Relaxed point defects in CsRbIn2Te4 (P4/nbm)

Each is one defect in a periodic cell, named by the atoms that it adds and removes. Nearby atoms may have rearranged, and its site needn't be the most stable one. Unless it was free, the lattice is the bulk crystal's, which may come from another functional.

Te in place of one Cs atom (Cs5In12Rb6Te25, charge +2, atomic moments summing to 0.6 μB), loosely relaxed in r2SCAN+rVV10:
48
Lattice="0 8.9722 7.44 8.9722 0 7.44 8.9722 8.9722 -7.44" pbc="T T T"
Rb 8.891 8.961 -3.838
Te 7.373 6.024 -1.863
Te 11.871 7.406 -1.922
Te 10.492 11.864 -1.912
In 13.405 8.969 -0.065
Cs 4.373 4.524 -0.007
In 8.927 4.523 0.01
Cs 8.925 8.932 -0.013
Cs 13.514 13.345 0.004
In 9.075 13.216 0.09
Te 2.759 1.278 1.614
Te 7.392 2.989 1.837
Te 15.031 7.561 1.787
Te 11.913 10.476 1.849
Te 10.42 5.999 1.898
Te 5.872 7.498 1.939
Te 7.404 11.904 1.901
Te 10.517 14.818 1.941
Te 16.499 12.005 1.986
In 4.502 9.278 3.592
Rb 4.456 4.387 3.673
In 8.897 4.482 3.728
Rb 13.398 4.608 3.706
Rb 8.969 8.953 3.71
In 13.481 8.993 3.679
In 13.331 17.867 3.662
In 0.099 4.571 3.766
In 8.829 13.404 3.82
Rb 13.469 13.394 3.751
Te 5.91 1.45 5.457
Te 11.952 7.49 5.534
Te 6.016 10.575 5.543
Te 10.388 2.971 5.598
Te 7.395 6.019 5.574
Te 3.042 7.463 5.618
Te 14.949 10.521 5.578
Te 10.447 11.957 5.582
Te 16.817 15.254 5.849
Te 0.82 8.266 7.145
Cs 8.971 8.967 7.429
In 13.398 9.017 7.413
Cs 13.503 13.573 7.418
In 8.931 4.524 7.479
In 4.759 8.999 7.459
Te 10.484 6.078 9.336
Te 6.025 7.408 9.347
Te 11.877 10.637 9.255
Rb 8.89 9.148 11.139

Te in place of one Cs atom (Cs5In12Rb6Te25, charge -2, atomic moments summing to 0.6 μB), relaxed in r2SCAN+rVV10:
48
Lattice="0 8.9722 7.44 8.9722 0 7.44 8.9722 8.9722 -7.44" pbc="T T T"
Rb 8.903 9.072 -3.847
Te 10.45 11.921 -1.975
Te 7.518 5.976 -1.932
Te 12 7.518 -1.892
Cs 8.986 8.958 -0.096
In 8.834 13.422 -0.141
Cs 4.508 4.514 -0.011
In 13.523 8.99 0.034
Te 9.085 17.57 0.167
Te 10.25 15.358 1.425
Te 6.07 7.466 1.813
Te 7.484 11.915 1.837
Te 16.336 11.901 1.76
Te 3.06 1.619 1.925
Te 7.511 2.984 1.896
Te 10.479 6.029 1.862
Te 11.912 10.509 1.872
Te 14.883 7.428 1.95
In 17.806 13.36 3.638
In 9.197 13.505 3.605
Rb 4.553 4.509 3.718
In 9.048 4.48 3.731
In 13.351 8.917 3.735
In 4.63 8.98 3.713
Rb 8.972 9.005 3.739
Rb 4.537 13.442 3.73
Rb 13.349 13.452 3.683
In 4.552 0.125 3.754
Te 16.259 14.844 5.416
Te 10.514 2.915 5.55
Te 3.127 7.464 5.478
Te 14.902 10.475 5.532
Te 6.045 1.575 5.646
Te 7.514 6.002 5.562
Te 11.893 7.429 5.64
Te 6.055 10.514 5.612
Te 10.526 11.833 5.671
In 8.98 4.395 7.412
Cs 4.401 4.548 7.414
In 13.449 8.993 7.45
In 8.989 13.447 7.402
In 4.439 9.012 7.456
Cs 13.439 13.473 7.452
Cs 8.974 8.937 7.598
Te 10.443 5.918 9.325
Te 5.958 7.476 9.345
Te 11.992 10.484 9.376
Rb 8.97 8.86 11.488

Te in place of one Rb atom (Cs6In12Rb5Te25, charge +1), relaxed in r2SCAN+rVV10:
48
Lattice="0 8.9722 7.44 8.9722 0 7.44 8.9722 8.9722 -7.44" pbc="T T T"
Cs 9.039 8.935 -7.09
Te 9.482 9.196 -2.917
Te 11.795 7.747 -2.162
Te 10.372 11.777 -2.099
Te 7.576 6.079 -1.947
Cs 4.551 4.56 -0.112
In 4.514 8.969 -0.019
In 13.39 9.148 -0.007
In 8.788 13.283 0.006
Cs 8.877 8.865 0.408
Te 3.108 1.668 1.738
Te 14.829 7.442 1.706
Te 7.482 2.946 1.831
Te 16.355 11.929 1.802
Te 10.44 14.758 1.751
Te 10.502 5.931 1.893
Te 5.921 7.401 1.896
Te 11.911 10.55 1.92
Te 7.33 11.867 1.932
In 4.639 0.218 3.534
In 8.979 4.417 3.717
Rb 4.547 4.506 3.658
Rb 13.444 4.505 3.709
In 4.474 8.982 3.711
In 13.491 8.951 3.675
In 8.955 13.388 3.696
Rb 13.457 13.44 3.672
Rb 8.975 8.897 3.873
Te 7.479 5.976 5.539
Te 11.984 7.469 5.528
Te 15.036 10.444 5.511
Te 6.041 10.501 5.5
Te 10.482 11.899 5.526
Te 6.047 1.534 5.569
Te 10.481 2.905 5.568
Te 2.984 7.467 5.565
Te 16.431 14.941 5.575
Cs 4.459 4.51 7.347
In 8.972 4.449 7.401
In 4.549 9.001 7.375
In 8.992 13.449 7.409
Cs 13.375 13.415 7.351
Cs 9.014 8.938 7.488
Te 10.471 5.96 9.31
Te 6.011 7.445 9.284
Te 11.965 10.49 9.295
In 8.805 4.528 11.02
Rb 8.999 8.956 11.263

Te in place of one Rb atom (Cs6In12Rb5Te25, charge +3), relaxed in r2SCAN+rVV10:
48
Lattice="0 8.9722 7.44 8.9722 0 7.44 8.9722 8.9722 -7.44" pbc="T T T"
Te 8.013 9.833 -3.698
Te 10.133 11.699 -2.136
Te 7.558 6.019 -1.944
Te 12.04 7.547 -1.783
Cs 13.35 13.458 -0.087
Cs 4.622 4.367 -0.006
Cs 9.011 8.852 -0.012
In 13.529 9.141 0.003
In 8.827 13.349 -0.038
In 4.439 8.617 0.142
Te 10.394 14.873 1.747
Te 7.562 2.955 1.837
Te 3.002 1.448 1.913
Te 10.535 5.998 1.94
Te 6.093 7.307 1.924
Te 11.891 10.588 1.864
Te 7.425 11.837 1.867
Te 16.407 11.971 1.939
Te 15.139 7.777 2.095
Rb 4.558 4.383 3.68
In 9.024 4.417 3.709
In 4.578 8.929 3.717
Rb 8.953 8.954 3.736
In 13.118 8.971 3.716
Rb 4.609 13.387 3.743
In 8.993 13.389 3.67
Rb 13.316 13.621 3.716
Te 10.62 2.861 5.498
Te 3.014 7.415 5.491
Te 14.854 10.498 5.509
Te 10.552 11.929 5.542
Te 6.097 1.563 5.56
Te 7.529 5.901 5.632
Te 11.938 7.312 5.581
Te 6.044 10.417 5.575
Te 16.368 15.026 5.575
In 9.328 4.544 7.276
In 4.496 8.914 7.445
Cs 9.009 8.957 7.435
In 9.059 13.483 7.415
Cs 0.121 8.932 7.463
Cs 13.48 13.582 7.508
Te 12.077 10.434 9.236
Te 10.594 5.994 9.307
Te 6.034 7.4 9.313
In 8.936 4.755 11.139
Rb 8.993 8.983 11.15
In 4.567 8.959 11.183

Te in place of one Rb atom (Cs6In12Rb5Te25, charge -1), loosely relaxed in r2SCAN+rVV10:
48
Lattice="0 8.9722 7.44 8.9722 0 7.44 8.9722 8.9722 -7.44" pbc="T T T"
Te 8.408 8.89 -4.014
Te 10.494 11.79 -2.059
Te 7.416 5.805 -1.84
Te 12.214 7.514 -1.72
Cs 8.946 8.837 -0.301
In 9.066 13.289 -0.088
Cs 4.463 4.484 0.038
In 13.748 9.109 0.077
Te 16.382 12.055 1.679
Te 10.45 5.972 1.801
Te 7.496 11.851 1.823
Te 10.487 14.843 1.793
Te 3.032 1.526 1.926
Te 7.458 2.895 1.93
Te 5.956 7.475 1.866
Te 11.995 10.47 1.86
Te 15.255 7.61 2.242
Rb 8.988 8.974 3.571
Rb 4.465 4.516 3.711
In 8.963 4.506 3.686
In 4.498 8.979 3.744
In 8.969 13.421 3.676
Rb 13.485 13.461 3.72
In 4.562 0.047 3.76
Rb 4.487 13.427 3.759
In 13.368 9.078 3.879
Te 7.427 6.114 5.424
Te 6.135 1.626 5.526
Te 10.51 11.891 5.52
Te 16.508 14.887 5.547
Te 10.462 3.047 5.557
Te 11.884 7.428 5.601
Te 3.019 7.472 5.594
Te 6.002 10.507 5.566
Te 14.802 10.572 5.739
Cs 4.461 4.506 7.381
In 8.906 4.644 7.357
Cs 0.143 8.98 7.425
Cs 8.959 8.973 7.434
In 8.941 13.31 7.424
In 4.524 9.002 7.484
In 13.315 9.007 7.522
Cs 13.496 13.502 7.526
Te 10.456 6.036 9.309
Te 6.018 7.449 9.342
Te 11.866 10.519 9.44
In 8.954 4.394 11.063
Rb 8.991 8.914 11.22

Te in place of one Rb atom (Cs6In12Rb5Te25, charge -3), loosely relaxed in r2SCAN+rVV10:
48
Lattice="0 8.9722 7.44 8.9722 0 7.44 8.9722 8.9722 -7.44" pbc="T T T"
Te 8.891 9.245 -3.807
Te 11.949 7.366 -1.96
Te 7.388 5.974 -1.865
Te 10.715 12.056 -1.733
Cs 8.957 9.026 -0.225
Cs 4.382 4.503 -0.021
In 13.42 8.842 -0.049
In 9.122 13.521 0.035
Cs 9.055 17.863 0.081
Te 3.078 1.549 1.816
Te 10.402 5.97 1.8
Te 14.89 7.348 1.821
Te 5.978 7.468 1.779
Te 11.998 10.472 1.816
Te 7.507 12.007 1.84
Te 7.439 2.901 1.878
Te 10.615 14.939 1.952
Te 16.696 11.445 2.373
Rb 9.002 9.026 3.517
Rb 4.493 4.469 3.677
In 4.526 8.947 3.688
In 13.521 8.957 3.679
Rb 13.564 13.375 3.718
In 8.964 13.53 3.73
In 13.417 17.929 3.686
In 0.19 4.457 3.796
In 8.893 4.531 3.755
Te 7.288 6.291 5.168
Te 11.895 7.442 5.447
Te 6.054 10.548 5.46
Te 10.43 11.911 5.536
Te 5.986 1.44 5.571
Te 10.353 3.046 5.603
Te 3.084 7.485 5.607
Te 14.796 10.518 5.631
Te 16.507 14.953 5.605
Cs 8.979 8.868 7.391
In 13.338 8.947 7.415
In 4.631 9.046 7.433
In 8.869 13.398 7.419
Cs 13.396 13.436 7.426
Cs 4.706 4.504 7.467
In 8.511 4.567 7.583
Te 10.54 6.071 9.433
Te 6.075 7.454 9.357
Te 11.894 10.47 9.35
Rb 13.366 13.413 11.142
Rb 9.023 8.997 11.26

Te in place of one Rb atom (Cs6In12Rb5Te25, charge +2, atomic moments summing to 0.6 μB), loosely relaxed in r2SCAN+rVV10:
48
Lattice="0 8.9722 7.44 8.9722 0 7.44 8.9722 8.9722 -7.44" pbc="T T T"
Cs 9.066 8.977 -7.329
Te 8.14 9.684 -3.476
Te 10.09 11.658 -2.162
Te 7.548 5.932 -1.902
Te 12.066 7.54 -1.792
Cs 4.571 4.384 0.009
Cs 9.034 8.792 0.012
In 13.589 9.08 0.029
In 8.823 13.339 -0.045
In 4.483 8.684 0.118
Te 10.398 14.854 1.744
Te 11.931 10.565 1.842
Te 16.363 12.134 1.762
Te 3.011 1.476 1.924
Te 7.544 2.929 1.851
Te 10.554 5.95 1.907
Te 6.083 7.319 1.923
Te 7.434 11.817 1.867
Te 15.15 7.67 2.107
Rb 4.521 4.418 3.679
In 9.005 4.439 3.703
In 4.564 8.938 3.718
In 13.178 8.939 3.686
Rb 8.986 8.959 3.733
Rb 4.574 13.386 3.733
In 9.003 13.369 3.673
Rb 13.373 13.605 3.676
Te 10.56 2.94 5.532
Te 7.503 5.993 5.534
Te 3 7.462 5.522
Te 14.897 10.502 5.481
Te 10.583 11.908 5.534
Te 6.087 1.574 5.572
Te 11.948 7.355 5.59
Te 6.038 10.443 5.563
Te 16.413 15.031 5.575
Cs 4.383 4.511 7.334
In 9.125 4.548 7.332
Cs 9.004 8.962 7.441
In 9.061 13.413 7.424
In 4.505 8.955 7.455
Cs 13.509 13.563 7.501
Te 12.072 10.45 9.241
Te 10.571 6.02 9.293
Te 6.031 7.426 9.312
In 8.87 4.707 11.051
In 4.572 8.979 11.186
Rb 9.016 9 11.179

Te in place of one Rb atom (Cs6In12Rb5Te25, charge -2, atomic moments summing to 0.6 μB), relaxed in r2SCAN+rVV10:
48
Lattice="0 8.9722 7.44 8.9722 0 7.44 8.9722 8.9722 -7.44" pbc="T T T"
Cs 9.041 8.98 -7.35
Te 8.598 8.882 -3.849
In 8.974 13.372 -3.783
Rb 4.507 4.505 -3.697
In 13.431 8.97 -3.72
Te 11.915 7.367 -2.041
Te 10.523 11.849 -2.002
Te 7.437 5.832 -1.787
Cs 8.958 8.902 -0.259
In 9.07 13.341 -0.062
Cs 4.453 4.513 0.019
In 13.612 8.722 0
Te 16.421 12.019 1.736
Te 3.036 1.561 1.846
Te 10.451 5.981 1.845
Te 12.002 10.432 1.823
Te 7.487 11.913 1.846
Te 10.515 14.855 1.809
Te 7.455 2.902 1.935
Te 5.95 7.497 1.854
Te 15.428 7.587 2.34
Rb 9.017 9.012 3.597
Rb 4.492 4.492 3.71
In 8.956 4.498 3.704
In 4.478 8.984 3.731
Rb 13.469 13.421 3.687
In 8.986 13.465 3.709
In 13.485 9.097 3.792
Te 7.43 6.112 5.448
Te 6.007 1.513 5.515
Te 6.009 10.508 5.536
Te 10.457 3.052 5.583
Te 3.016 7.464 5.582
Te 11.932 7.479 5.564
Te 10.516 11.908 5.553
Te 16.491 14.903 5.553
Te 14.833 10.618 5.735
Cs 4.472 4.458 7.386
In 8.894 4.635 7.399
Cs 8.968 8.976 7.428
In 4.528 9.008 7.455
In 13.337 9.047 7.485
In 8.953 13.326 7.451
Cs 13.493 13.633 7.505
Te 10.466 6.048 9.325
Te 6.005 7.445 9.296
Te 11.874 10.542 9.422
Rb 8.945 8.948 11.226

Te in place of one In atom (Cs6In11Rb6Te25, charge +1), relaxed in r2SCAN+rVV10:
48
Lattice="0 8.9722 7.44 8.9722 0 7.44 8.9722 8.9722 -7.44" pbc="T T T"
Rb 9.023 8.879 -3.695
In 8.941 13.413 -3.581
Te 7.483 5.981 -1.857
Te 11.989 7.431 -1.897
Te 10.495 11.899 -1.838
Cs 4.485 4.514 0.008
Cs 9.01 8.931 0.009
In 4.568 8.959 -0.029
In 13.474 8.952 -0.012
In 8.981 13.444 0.036
Cs 8.99 17.935 0.022
Te 14.989 7.429 1.848
Te 2.987 1.489 1.869
Te 7.497 2.948 1.855
Te 10.529 5.989 1.874
Te 6.048 7.427 1.889
Te 12.002 10.491 1.869
Te 7.475 11.92 1.885
Te 10.491 14.956 1.896
Te 16.389 11.802 2.097
In 8.849 4.629 3.633
Rb 4.47 4.385 3.703
In 4.519 8.98 3.676
In 13.504 8.954 3.697
Rb 9.047 9.057 3.676
In 8.979 13.437 3.731
Rb 4.528 13.463 3.704
Rb 13.441 13.473 3.733
Te 7.259 6.246 5.272
Te 5.997 1.51 5.55
Te 2.946 7.475 5.479
Te 11.995 7.453 5.545
Te 15.044 10.481 5.5
Te 10.514 11.917 5.548
Te 5.961 10.514 5.551
Te 16.438 14.998 5.617
Te 10.253 3.189 5.71
Cs 4.466 4.5 7.416
In 4.473 8.961 7.399
Cs 9.008 8.972 7.397
In 9.023 13.438 7.421
Cs 13.476 13.421 7.419
Te 8.667 4.675 7.53
Te 6.01 7.432 9.251
Te 11.968 10.464 9.281
Te 10.471 5.976 9.437
In 4.509 8.942 11.139
Rb 8.925 9.01 11.158

Cs in place of one Te atom (Cs7In12Rb6Te23, charge +1), loosely relaxed in r2SCAN+rVV10:
48
Lattice="0 8.9722 7.44 8.9722 0 7.44 8.9722 8.9722 -7.44" pbc="T T T"
Rb 8.987 8.864 -3.804
In 13.467 8.976 -3.696
Te 7.433 6.017 -1.958
Te 11.926 7.428 -1.928
Te 10.434 11.861 -1.836
Cs 4.397 4.526 -0.079
Cs 0.067 0.052 -0.032
Cs 8.938 8.91 -0.038
In 13.396 8.909 -0.006
In 4.436 8.902 0.062
In 9.014 13.486 0.053
Te 7.509 3.018 1.691
Te 10.515 6.047 1.772
Te 14.982 7.428 1.813
Te 11.935 10.516 1.814
Te 7.455 11.932 1.83
Te 16.55 12.018 1.757
Te 3.016 1.596 1.928
Te 5.933 7.401 1.899
Te 10.499 15 1.872
Cs 1.414 5.859 3.073
In 8.991 4.532 3.617
Rb 8.981 8.993 3.633
In 13.479 8.989 3.579
Rb 13.364 13.474 3.639
Rb 4.828 4.274 3.725
In 8.95 13.45 3.679
In 4.555 9.038 3.764
In 16.887 12.393 4.423
Te 7.413 6.09 5.317
Te 10.484 2.95 5.361
Te 12.012 7.519 5.482
Te 14.949 10.481 5.513
Te 10.483 11.918 5.474
Te 5.968 1.477 5.637
Te 6.059 10.589 5.552
Te 16.378 14.913 5.598
Te 3.106 7.572 5.681
In 9.395 4.991 7.265
In 9.032 13.523 7.32
Cs 4.58 4.54 7.408
Cs 8.993 8.918 7.352
Cs 13.403 13.428 7.404
In 4.624 9.126 7.511
Te 6.059 7.494 9.346
Te 11.906 10.418 9.332
Rb 13.438 13.463 11.083
Rb 8.78 9.304 11.151

Cs in place of one Te atom (Cs7In12Rb6Te23, charge +3), loosely relaxed in r2SCAN+rVV10:
48
Lattice="0 8.9722 7.44 8.9722 0 7.44 8.9722 8.9722 -7.44" pbc="T T T"
Rb 9.065 8.848 -3.738
Te 10.484 11.952 -1.968
Te 7.527 6.079 -1.886
Te 12.088 7.581 -1.901
Cs 4.598 4.548 -0.048
In 9.094 4.613 -0.027
Cs 9.012 8.994 -0.035
In 9.052 13.518 0.022
Cs 13.327 13.569 -0.002
Cs 9.09 17.795 -0.003
In 4.482 8.991 0.103
In 13.481 9.004 0.097
Te 3.059 1.626 1.849
Te 7.508 11.979 1.824
Te 7.607 3.12 1.882
Te 10.601 6.144 1.867
Te 6.032 7.477 1.879
Te 15.011 7.459 1.886
Te 11.948 10.545 1.893
Te 16.191 11.665 1.869
Te 10.503 15 1.905
In 13.464 8.982 3.644
In 9.14 4.647 3.692
Rb 9.009 9.048 3.681
In 4.572 9.061 3.703
Rb 4.565 13.516 3.688
In 8.963 13.464 3.728
Rb 13.341 13.554 3.705
Rb 4.772 4.492 3.765
In 16.894 12.4 4.49
Te 3.046 7.511 5.472
Te 14.957 10.523 5.516
Te 6.06 10.579 5.525
Te 10.547 12.015 5.541
Te 16.464 14.962 5.483
Te 10.521 2.974 5.59
Te 12.029 7.546 5.598
Te 6.056 1.587 5.669
Te 7.55 6.042 5.651
In 8.063 3.545 6.756
In 4.553 9.056 7.37
Cs 9.026 9.112 7.403
Cs 13.472 13.515 7.414
Te 6.085 7.534 9.271
Te 11.961 10.545 9.338
Cs 10.021 5.567 9.609
In 4.541 9.026 11.073
Rb 8.938 9.234 11.189

Cs in place of one Te atom (Cs7In12Rb6Te23, charge -1), loosely relaxed in r2SCAN+rVV10:
48
Lattice="0 8.9722 7.44 8.9722 0 7.44 8.9722 8.9722 -7.44" pbc="T T T"
Cs 8.95 8.932 -7.39
Rb 8.951 9.01 -3.723
In 13.44 8.958 -3.682
Te 7.416 5.963 -1.886
Te 11.916 7.405 -1.894
Te 10.51 11.782 -1.739
Cs 4.406 4.391 -0.073
In 4.628 9.081 -0.053
In 8.957 13.416 -0.082
Cs 8.962 8.888 -0.008
Cs 13.442 13.448 0.04
In 13.381 8.899 0.054
Te 7.429 2.938 1.833
Te 2.959 1.51 1.891
Te 10.425 5.944 1.872
Cs 2.314 6.845 1.868
Te 5.995 7.437 1.87
Te 14.919 7.39 1.916
Te 11.895 10.451 1.923
Te 16.32 11.805 1.887
Te 7.426 11.897 1.865
Te 10.432 14.925 1.898
In 0.187 4.562 3.554
Rb 13.366 4.477 3.681
Rb 8.969 8.909 3.669
In 13.501 9.01 3.716
In 4.57 9.068 3.729
In 8.921 13.408 3.698
Rb 13.528 13.438 3.71
Rb 4.521 4.254 3.825
In 8.913 4.455 3.791
Te 10.433 2.819 5.434
Te 7.259 6.042 5.357
Te 3.004 7.501 5.518
Te 15.043 10.554 5.514
Te 10.444 11.894 5.545
Te 11.98 7.496 5.601
Te 6.007 10.551 5.578
Te 5.935 1.461 5.654
Te 16.36 14.97 5.654
Cs 8.86 8.905 7.361
In 8.945 13.425 7.423
Cs 13.414 13.453 7.414
In 4.485 8.998 7.452
In 9.02 4.649 7.593
Te 5.967 7.447 9.31
Te 11.957 10.501 9.283
Rb 8.739 9.043 11.26

Cs in place of one Te atom (Cs7In12Rb6Te23, charge -3), relaxed in r2SCAN+rVV10:
48
Lattice="0 8.9722 7.44 8.9722 0 7.44 8.9722 8.9722 -7.44" pbc="T T T"
Cs 8.959 8.931 -7.383
Rb 8.933 9.014 -3.742
In 13.444 8.976 -3.693
Te 7.441 5.918 -1.977
Te 11.91 7.417 -1.905
Te 10.52 11.759 -1.767
In 8.987 13.427 -0.122
Cs 4.404 4.479 -0.013
Cs 8.913 8.84 -0.022
In 13.368 8.901 0.058
Cs 13.467 13.404 0.069
Te 5.976 7.417 1.77
Te 7.419 11.886 1.762
Te 16.401 11.853 1.832
Te 10.458 14.919 1.848
Te 2.977 1.525 1.914
Te 7.45 2.942 1.855
Te 10.423 5.959 1.87
Te 14.91 7.386 1.908
Te 11.862 10.425 1.935
Cs 2.387 7.064 2.097
In 0.228 4.596 3.529
In 8.979 13.341 3.636
Rb 8.776 8.913 3.685
In 13.447 8.949 3.743
Rb 13.543 13.396 3.706
Rb 4.569 4.337 3.817
In 8.955 4.403 3.79
In 4.356 9.403 3.824
Te 10.536 2.775 5.431
Te 7.345 5.942 5.467
Te 15.001 10.505 5.508
Te 10.446 11.846 5.519
Te 11.947 7.416 5.569
Te 16.362 14.986 5.629
Te 5.941 1.46 5.664
Te 2.918 7.327 5.771
Te 6.169 10.65 5.906
Cs 8.852 8.777 7.372
In 4.495 8.968 7.423
In 13.507 9.087 7.429
In 8.953 13.406 7.395
Cs 13.423 13.504 7.37
In 9.234 4.652 7.584
Te 11.642 10.693 8.813
Te 5.975 7.433 9.37
Rb 13.403 13.274 11.092
Rb 8.763 9.092 11.253

Cs in place of one Te atom (Cs7In12Rb6Te23, charge +2, atomic moments summing to 0.6 μB), loosely relaxed in r2SCAN+rVV10:
48
Lattice="0 8.9722 7.44 8.9722 0 7.44 8.9722 8.9722 -7.44" pbc="T T T"
Rb 9.053 8.907 -3.732
Te 7.521 6.075 -1.894
Te 12.047 7.541 -1.882
Te 10.525 11.961 -1.88
Cs 4.61 4.537 -0.058
In 9.105 4.617 -0.041
Cs 9.01 9.003 -0.012
In 9.085 13.556 0.045
In 4.459 8.933 0.087
In 13.482 9.004 0.074
Te 3.042 1.609 1.841
Te 10.621 6.157 1.828
Te 7.521 12 1.837
Te 7.617 3.116 1.852
Te 6.017 7.443 1.906
Te 15.016 7.484 1.894
Te 11.977 10.552 1.9
Te 16.277 11.772 1.875
Te 10.536 15.033 1.935
In 9.153 4.664 3.657
In 4.546 9.035 3.705
Rb 9.008 9.047 3.671
In 13.478 8.995 3.681
Rb 4.55 13.501 3.672
In 8.985 13.48 3.727
Rb 13.398 13.54 3.709
Rb 4.744 4.456 3.759
In 16.894 12.4 4.553
Te 10.561 3.04 5.544
Te 7.499 6.078 5.506
Te 3.026 7.501 5.499
Te 6.047 10.564 5.515
Te 10.543 11.996 5.535
Te 6.031 1.561 5.599
Te 11.983 7.493 5.557
Te 14.949 10.474 5.617
Te 16.48 15.007 5.56
In 8.038 3.57 6.689
In 4.546 9.048 7.379
Cs 8.998 9.095 7.37
Cs 13.491 13.498 7.43
Cs 4.405 4.584 7.453
Cs 0.099 8.889 7.455
Te 6.075 7.519 9.262
Te 11.928 10.495 9.335
Cs 9.995 5.541 9.606
In 4.525 9.006 11.093
Rb 8.929 9.227 11.199

Cs in place of one Te atom (Cs7In12Rb6Te23, charge -2, atomic moments summing to 0.6 μB), relaxed in r2SCAN+rVV10:
48
Lattice="0 8.9722 7.44 8.9722 0 7.44 8.9722 8.9722 -7.44" pbc="T T T"
Rb 8.94 9.006 -3.733
In 13.433 8.969 -3.689
Te 7.431 5.944 -1.928
Te 11.911 7.412 -1.898
Te 10.511 11.758 -1.743
In 8.97 13.415 -0.101
Cs 4.403 4.451 -0.039
Cs 8.939 8.875 -0.014
In 13.383 8.903 0.047
In 4.565 9.08 -0.031
Cs 13.456 13.423 0.046
Cs 8.953 17.899 0.048
Te 7.434 2.946 1.842
Te 5.958 7.42 1.822
Te 7.426 11.898 1.833
Te 2.963 1.521 1.901
Te 10.43 5.953 1.881
Te 14.915 7.394 1.914
Te 11.885 10.436 1.922
Te 16.369 11.828 1.863
Te 10.452 14.92 1.87
Cs 2.359 6.974 1.987
In 0.227 4.564 3.536
Rb 8.882 8.909 3.689
In 13.467 8.977 3.731
In 8.953 13.388 3.67
Rb 13.531 13.415 3.704
Rb 4.536 4.327 3.826
In 8.939 4.425 3.791
In 4.466 9.207 3.768
Te 10.495 2.784 5.417
Te 7.326 5.98 5.439
Te 15.011 10.52 5.516
Te 10.441 11.881 5.536
Te 5.938 1.464 5.646
Te 2.943 7.41 5.632
Te 11.952 7.459 5.586
Te 16.365 14.964 5.635
Te 6.075 10.603 5.711
Cs 8.849 8.878 7.355
In 4.475 8.989 7.426
In 8.95 13.425 7.419
Cs 13.433 13.488 7.391
In 9.157 4.613 7.58
Te 11.792 10.584 9.08
Te 5.958 7.446 9.332
Rb 13.396 13.38 11.115
Rb 8.757 9.041 11.258

Rb in place of one Te atom (Cs6In12Rb7Te23, charge +1), loosely relaxed in r2SCAN+rVV10:
48
Lattice="0 8.9722 7.44 8.9722 0 7.44 8.9722 8.9722 -7.44" pbc="T T T"
Rb 8.961 8.882 -3.764
In 13.441 8.953 -3.694
Te 10.471 11.957 -2.165
Te 7.469 5.98 -1.909
Te 11.91 7.405 -1.908
In 8.967 13.433 -0.221
Cs 8.987 8.95 -0.064
Cs 4.576 4.431 -0.015
In 9.029 4.545 0
In 4.567 9.081 -0.018
Cs 13.347 13.418 0.005
Cs 8.935 17.807 0.007
In 13.357 8.881 0.059
Te 7.462 11.932 1.725
Te 10.408 14.913 1.778
Te 2.992 1.532 1.884
Te 7.55 3.072 1.945
Te 5.968 7.444 1.887
Te 14.887 7.367 1.921
Te 11.854 10.427 1.923
Te 16.072 11.554 1.867
Te 10.485 6.023 1.952
Rb 2.262 6.787 1.952
In 8.918 13.415 3.638
Rb 8.919 8.936 3.707
In 13.44 8.963 3.733
In 4.57 9.064 3.746
Rb 13.385 13.447 3.68
Rb 4.776 4.352 3.861
In 9.034 4.553 3.899
Te 16.493 14.935 5.262
Te 3.014 7.486 5.496
Te 14.977 10.521 5.518
Te 10.445 11.946 5.519
Te 6.024 10.552 5.571
Te 5.916 1.445 5.665
Te 11.948 7.477 5.675
Te 10.45 2.984 5.777
Te 7.513 5.97 5.82
In 4.497 8.995 7.443
Cs 8.906 9.093 7.435
Cs 13.438 13.481 7.383
In 8.884 4.351 7.815
Te 5.995 7.465 9.308
Te 11.926 10.486 9.344
In 8.828 4.298 10.767
Rb 13.42 13.434 11.153
Rb 8.802 9.245 11.282

Rb in place of one Te atom (Cs6In12Rb7Te23, charge +3), relaxed in r2SCAN+rVV10:
48
Lattice="0 8.9722 7.44 8.9722 0 7.44 8.9722 8.9722 -7.44" pbc="T T T"
Rb 4.571 4.554 -3.748
Rb 9.076 8.85 -3.743
Te 10.491 11.961 -1.977
Te 7.522 6.069 -1.886
Te 12.094 7.589 -1.898
Cs 4.596 4.562 -0.046
In 9.098 4.615 -0.025
Cs 9.024 9.003 -0.025
In 9.064 13.527 0.02
Cs 9.096 17.798 -0.002
In 4.476 8.993 0.111
In 13.491 9.013 0.095
Te 7.514 11.988 1.819
Te 3.064 1.632 1.85
Te 7.609 3.121 1.882
Te 10.603 6.149 1.87
Te 6.037 7.486 1.881
Te 15.019 7.467 1.889
Te 11.947 10.547 1.888
Te 16.203 11.674 1.865
Te 10.506 15.015 1.906
In 13.462 8.987 3.641
In 9.143 4.648 3.691
In 4.577 9.069 3.707
Rb 9.014 9.054 3.681
In 8.97 13.468 3.725
Rb 13.351 13.559 3.705
Rb 4.767 4.505 3.764
In 16.898 12.403 4.492
Te 3.049 7.514 5.469
Te 14.956 10.526 5.518
Te 6.066 10.585 5.532
Te 10.541 12.008 5.543
Te 16.479 14.969 5.474
Te 10.538 2.988 5.593
Te 12.032 7.549 5.597
Te 6.065 1.592 5.664
Te 7.557 6.048 5.651
In 8.074 3.551 6.749
Cs 4.368 4.598 7.433
In 4.555 9.057 7.371
Cs 9.03 9.112 7.404
Cs 13.484 13.526 7.416
Te 6.097 7.54 9.27
Te 11.965 10.558 9.346
Rb 9.88 5.427 9.674
In 4.547 9.029 11.071
Rb 8.947 9.216 11.18
